Relaxed structures from a DFT study of interstitial O at the coincidence interface of Al-terminated θ-CuAl2(001) with O-terminated α-quartz SiO2(0001)

They can include metastable forms and reference structures, such as a clean host or a free molecule. Learned potentials proposed many of the starting structures, and made any amorphous part.

A slab (Al60Cu30O61Si25, net moment 1.7 μB), relaxed in r2SCAN with the first 33 atoms held:
176
Lattice="6.0007 6.0007 0 -12.0015 6.0007 0 0 0 34.44" pbc="T T F"
Si 0.973 8.276 14.96
Si -8.948 5.575 15.169
Si -3.844 6.82 15.224
Si -0.735 3.488 15.343
Si -7.188 10.127 15.366
O -0.461 8.734 15.455
O -10.153 6.341 15.935
O -2.442 6.659 16.078
O 3.544 3.689 16.25
O -8.274 4.513 16.232
O -5.091 6.608 16.162
O 2.003 7.923 16.155
O 0.512 3.317 16.334
O -2.027 3.926 16.295
Al -1.923 8.589 16.326
O -5.868 10.186 16.315
Al -11.251 5.637 17.222
Cu -9.641 8.009 17.177
Al -3.192 2.905 17.411
Al -2.028 5.475 17.397
Cu 2.129 6.307 17.576
Al 0.736 4.32 17.81
Al -5.433 6.169 17.845
Al 3.356 4.197 17.956
Al -7.807 4.883 18.028
Cu -5.854 8.768 18.124
Cu 0.384 1.928 18.578
Cu -5.693 3.621 18.627
Al 4.371 6.695 18.581
Al -0.073 6.829 18.58
Al -7.758 7.617 18.769
Cu -3.624 4.786 19.001
Al -4.044 9.908 18.999
O -8.608 7.804 6.534
O -3.505 9.715 6.497
O -0.24 0.705 6.583
O -3.259 3.982 6.57
O 1.531 5.705 6.673
O -10.891 6.536 7.429
O -6.268 7.829 7.607
O -2.167 4.127 7.751
O 2.661 5.833 7.816
Si -4.077 9.254 7.901
Si -7.91 7.77 7.986
Si -3.749 4.034 8.112
O -5.754 9.102 8.076
Si -0.335 0.587 8.192
Si 1.134 5.422 8.215
O -3.461 7.806 8.327
O -4.454 5.332 8.739
O -4.35 2.749 8.834
O 0.85 3.964 8.79
O -8.24 6.424 8.815
O 5.202 5.305 8.984
O -8.242 9.003 8.991
O -0.694 1.848 9.112
O 0.286 6.515 9.058
O -3.821 10.296 9.142
Si -3.898 6.706 9.399
Si -0.032 3.116 9.841
Si -7.515 10.156 9.835
Si -8.955 5.439 9.856
Si 0.894 7.784 9.873
O -2.597 6.334 10.291
O -1.21 4.045 10.41
O -5.059 7.267 10.375
O -0.262 8.59 10.649
O -7.797 4.749 10.75
O 3.325 4.906 10.685
O -9.935 6.253 10.875
O 1.952 7.192 10.938
O -6.463 9.52 10.896
O 0.883 2.595 11.073
Si -1.941 5.213 11.226
Si -5.689 8.239 11.475
Si -6.91 3.725 11.588
Si 2.692 5.97 11.692
Si -10.467 7.373 11.903
O -3.11 4.446 12.044
O -0.89 5.979 12.186
O -5.742 4.555 12.349
O -6.724 7.332 12.339
O -4.513 8.786 12.452
O 1.602 5.121 12.563
O 3.802 6.694 12.607
O -1.879 9.013 12.702
O -9.253 7.945 12.831
O 0.413 0.74 12.903
Si -4.315 4.62 13.085
Si 0.265 5.691 13.27
Si -3.319 9.238 13.383
Si -7.78 7.762 13.475
Si -1.007 0.797 13.673
O -4.027 6.045 13.836
O -9.486 4.76 13.883
O 0.762 7.033 13.979
O -7.145 9.103 14.121
O -4.252 3.468 14.193
O -0.399 4.7 14.35
O -1.114 2.176 14.515
O -7.86 6.65 14.663
O 4.764 5.629 14.764
O -3.393 8.397 14.839
Cu -1.886 8.472 18.876
Cu -9.749 6.347 19.194
Cu -1.041 4.281 19.504
Cu -4.089 7.397 19.549
Cu 2.035 7.704 19.578
Cu -7.012 10.361 19.683
Al -2.125 6.322 20.644
Al 0.952 5.427 20.743
Al -6.015 8.333 20.849
Al -0.198 2.294 20.888
Al 2.873 3.496 20.896
Al -5.132 5.426 20.887
Al -0.115 8.415 20.878
Al -3.118 3.519 21.031
Al 3.902 6.301 21.058
Al -7.944 6.359 21.068
Al -2.888 9.213 21.125
Al -4.895 11.153 21.143
Cu -10.076 7.373 21.877
Cu -1.026 4.405 21.992
Cu 1.911 7.406 22.011
Cu -7.005 4.37 22.137
Cu -4.054 7.326 22.139
Cu -7.017 10.313 22.099
Al -0.102 0.417 23.238
Al -2.003 2.338 23.237
Al 1.001 3.388 23.163
Al -3.06 5.333 23.248
Al -0.093 6.418 23.2
Al -8.03 8.289 23.219
Al -5.002 3.445 23.312
Al -9.083 5.288 23.322
Al 2.864 5.287 23.285
Al -4.988 9.361 23.348
Al -6.073 6.393 23.38
Al -1.988 8.312 23.437
Cu -1.013 4.362 24.408
Cu -10.073 7.359 24.406
Cu 1.967 7.368 24.389
Cu -7.059 10.346 24.462
Cu -7.047 4.367 24.596
Cu -4.041 7.339 24.59
Al -0.096 2.338 25.579
Al 2.858 3.418 25.573
Al -3.082 3.459 25.581
Al 1.003 5.37 25.587
Al -8.065 6.422 25.645
Al -1.931 6.389 25.578
Al 4.014 6.443 25.566
Al -5.006 11.319 25.618
Al -6.159 8.311 25.706
Al -0.037 8.322 25.675
Al -5.026 5.301 25.807
Al -3.094 9.368 25.819
Cu 2.028 7.42 26.821
Cu -1.022 4.418 26.887
Cu -10.112 7.393 26.896
Cu -7.109 10.405 26.876
Cu -4.235 7.402 27.042
Cu -7.101 4.243 27.099
Al 1.065 3.511 27.815
Al -0.18 0.459 27.862
Al -1.982 2.376 27.876
Al -9.187 5.325 27.928
Al 2.93 5.39 27.866
Al -6.423 6.494 27.904
Al -8.137 8.432 27.933
Al -5.093 9.576 27.916
Al -4.888 3.42 27.953
Al -1.655 7.964 28.021
Al -3.024 5.247 28.054
Al 0.31 6.216 28.097
O -2.96 6.924 28.635
